Relaxed crystal structures

BaCa2Lu2O6 (Cmcm), relaxed in r2SCAN:
{"group": "Cmcm", "cell": {"a": 3.347, "b": 11.308, "c": 17.015}, "sites": [["Ba", "4c", 0, 0.1557, 0.25], ["Lu", "8f", 0, 0.903, 0.1336], ["Ca", "8f", 0, 0.6343, 0.0432], ["O", "4c", 0, 0.8322, 0.25], ["O", "8f", 0, 0.526, 0.1533], ["O", "8f", 0, 0.2809, 0.0856], ["O", "4a", 0, 0, 0]]}

BaYb2Lu2O6 (Cmcm), relaxed in r2SCAN:
{"group": "Cmcm", "cell": {"a": 3.354, "b": 11.262, "c": 17.028}, "sites": [["Ba", "4c", 0, 0.155, 0.25], ["Lu", "8f", 0, 0.9016, 0.1334], ["Yb", "8f", 0, 0.6358, 0.0439], ["O", "4c", 0, 0.8332, 0.25], ["O", "8f", 0, 0.5257, 0.1527], ["O", "8f", 0, 0.2777, 0.0857], ["O", "4a", 0, 0, 0]]}
